Relaxed surfaces of Nb3Te (P4/nmm)

Miller indices refer to the conventional cell with roughly a = 3.4 Å, c = 14.7 Å. A slab's termination, or an adsorbate's site, needn't be the most stable one. Unless it was free, the lattice is the bulk crystal's, which may come from another functional.

A (001) slab (6 Nb and 2 Te atoms), relaxed in RPBE:
8
Lattice="3.448 0 0 0 3.448 0 0 0 25.6995" pbc="T T F"
Te 2.586 2.586 7.343
Nb 0.862 0.862 8.879
Nb 2.586 2.586 10.446
Nb 0.862 0.862 12.029
Nb 2.586 2.586 13.67
Nb 0.862 0.862 15.254
Nb 2.586 2.586 16.82
Te 0.862 0.862 18.356

A (001) slab with H added as an adsorbate (1 H, 24 Nb and 8 Te atoms), relaxed in RPBE with the first 16 atoms held:
33
Lattice="6.896 0 0 0 6.896 0 0 0 25.6995" pbc="T T F"
Te 2.586 2.586 6.093
Te 6.034 2.586 6.093
Te 2.586 6.034 6.093
Te 6.034 6.034 6.093
Nb 0.862 0.862 7.629
Nb 4.31 0.862 7.629
Nb 0.862 4.31 7.629
Nb 4.31 4.31 7.629
Nb 2.586 2.586 9.196
Nb 6.034 2.586 9.196
Nb 2.586 6.034 9.196
Nb 6.034 6.034 9.196
Nb 0.862 0.862 10.779
Nb 4.31 0.862 10.779
Nb 0.862 4.31 10.779
Nb 4.31 4.31 10.779
Nb 6.034 2.586 12.44
Nb 2.586 6.034 12.44
Nb 6.034 6.034 12.358
Nb 2.586 2.586 12.466
Nb 0.862 0.862 14.007
Nb 4.31 0.862 14.007
Nb 0.862 4.31 14.007
Nb 4.31 4.31 14.007
Nb 6.034 6.034 15.493
Nb 6.034 2.586 15.594
Nb 2.586 6.034 15.594
Nb 2.586 2.586 15.745
Te 0.827 0.827 17.11
Te 4.345 0.827 17.11
Te 0.827 4.345 17.11
Te 4.345 4.345 17.11
H 2.586 2.586 17.553

A (001) slab with H added as an adsorbate (1 H, 24 Nb and 8 Te atoms), relaxed in RPBE with the first 16 atoms held:
33
Lattice="6.896 0 0 0 6.896 0 0 0 25.6995" pbc="T T F"
Te 2.586 2.586 6.093
Te 6.034 2.586 6.093
Te 2.586 6.034 6.093
Te 6.034 6.034 6.093
Nb 0.862 0.862 7.629
Nb 4.31 0.862 7.629
Nb 0.862 4.31 7.629
Nb 4.31 4.31 7.629
Nb 2.586 2.586 9.196
Nb 6.034 2.586 9.196
Nb 2.586 6.034 9.196
Nb 6.034 6.034 9.196
Nb 0.862 0.862 10.779
Nb 4.31 0.862 10.779
Nb 0.862 4.31 10.779
Nb 4.31 4.31 10.779
Nb 2.586 2.6 12.426
Nb 6.034 2.59 12.42
Nb 2.586 6.02 12.426
Nb 6.034 6.03 12.42
Nb 0.781 0.862 14.006
Nb 4.391 0.862 14.006
Nb 0.862 4.31 14.023
Nb 4.31 4.31 14.023
H 2.586 0.862 14.634
Nb 2.586 2.602 15.612
Nb 6.034 2.589 15.584
Nb 2.586 6.018 15.612
Nb 6.034 6.031 15.584
Te 0.858 4.31 17.147
Te 4.314 4.31 17.147
Te 0.851 0.862 17.156
Te 4.321 0.862 17.156

A (001) slab with N added as an adsorbate (1 N, 24 Nb and 8 Te atoms), relaxed in RPBE with the first 16 atoms held:
33
Lattice="6.896 0 0 0 6.896 0 0 0 25.6995" pbc="T T F"
Te 2.586 2.586 6.093
Te 6.034 2.586 6.093
Te 2.586 6.034 6.093
Te 6.034 6.034 6.093
Nb 0.862 0.862 7.629
Nb 4.31 0.862 7.629
Nb 0.862 4.31 7.629
Nb 4.31 4.31 7.629
Nb 2.586 2.586 9.196
Nb 6.034 2.586 9.196
Nb 2.586 6.034 9.196
Nb 6.034 6.034 9.196
Nb 0.862 0.862 10.779
Nb 4.31 0.862 10.779
Nb 0.862 4.31 10.779
Nb 4.31 4.31 10.779
Nb 6.034 6.034 12.331
Nb 6.034 2.586 12.438
Nb 2.586 6.034 12.439
Nb 2.586 2.587 12.454
Nb 0.865 0.865 14.006
Nb 4.307 0.865 14.006
Nb 0.865 4.308 14.006
Nb 4.307 4.308 14.006
Nb 6.034 6.034 15.429
Nb 6.034 2.588 15.602
Nb 2.586 6.035 15.603
Nb 2.586 2.587 15.708
Te 0.789 0.792 17.131
Te 4.383 0.792 17.131
Te 0.791 4.383 17.133
Te 4.381 4.383 17.133
N 2.586 2.589 17.595

A (001) slab with N added as an adsorbate (1 N, 24 Nb and 8 Te atoms), relaxed in RPBE with the first 16 atoms held:
33
Lattice="6.896 0 0 0 6.896 0 0 0 25.6995" pbc="T T F"
Te 2.586 2.586 6.093
Te 6.034 2.586 6.093
Te 2.586 6.034 6.093
Te 6.034 6.034 6.093
Nb 0.862 0.862 7.629
Nb 4.31 0.862 7.629
Nb 0.862 4.31 7.629
Nb 4.31 4.31 7.629
Nb 2.586 2.586 9.196
Nb 6.034 2.586 9.196
Nb 2.586 6.034 9.196
Nb 6.034 6.034 9.196
Nb 0.862 0.862 10.779
Nb 4.31 0.862 10.779
Nb 0.862 4.31 10.779
Nb 4.31 4.31 10.779
Nb 2.586 2.601 12.41
Nb 6.034 2.592 12.447
Nb 2.586 6.019 12.41
Nb 6.034 6.028 12.447
Nb 0.836 0.862 13.991
Nb 4.336 0.862 13.991
Nb 0.854 4.31 14.024
Nb 4.318 4.31 14.024
Nb 2.586 2.492 15.502
Nb 2.586 6.128 15.502
Nb 6.034 2.525 15.719
Nb 6.034 6.095 15.719
N 2.586 0.862 16.826
Te 0.893 4.31 17.082
Te 4.279 4.31 17.082
Te 0.577 0.862 17.638
Te 4.596 0.862 17.638

A (001) slab (24 Nb and 8 Te atoms), relaxed in RPBE with the first 16 atoms held:
32
Lattice="6.896 0 0 0 6.896 0 0 0 25.6995" pbc="T T F"
Te 2.586 2.586 6.093
Te 6.034 2.586 6.093
Te 2.586 6.034 6.093
Te 6.034 6.034 6.093
Nb 0.862 0.862 7.629
Nb 4.31 0.862 7.629
Nb 0.862 4.31 7.629
Nb 4.31 4.31 7.629
Nb 2.586 2.586 9.196
Nb 6.034 2.586 9.196
Nb 2.586 6.034 9.196
Nb 6.034 6.034 9.196
Nb 0.862 0.862 10.779
Nb 4.31 0.862 10.779
Nb 0.862 4.31 10.779
Nb 4.31 4.31 10.779
Nb 2.586 2.587 12.432
Nb 6.034 2.587 12.431
Nb 2.586 6.033 12.432
Nb 6.034 6.033 12.431
Nb 0.861 0.862 14.003
Nb 4.311 0.862 14.003
Nb 0.861 4.31 14.009
Nb 4.311 4.31 14.009
Nb 2.586 2.587 15.572
Nb 6.034 2.586 15.575
Nb 2.586 6.033 15.572
Nb 6.034 6.034 15.575
Te 0.863 0.862 17.104
Te 4.309 0.862 17.104
Te 0.861 4.31 17.107
Te 4.311 4.31 17.107
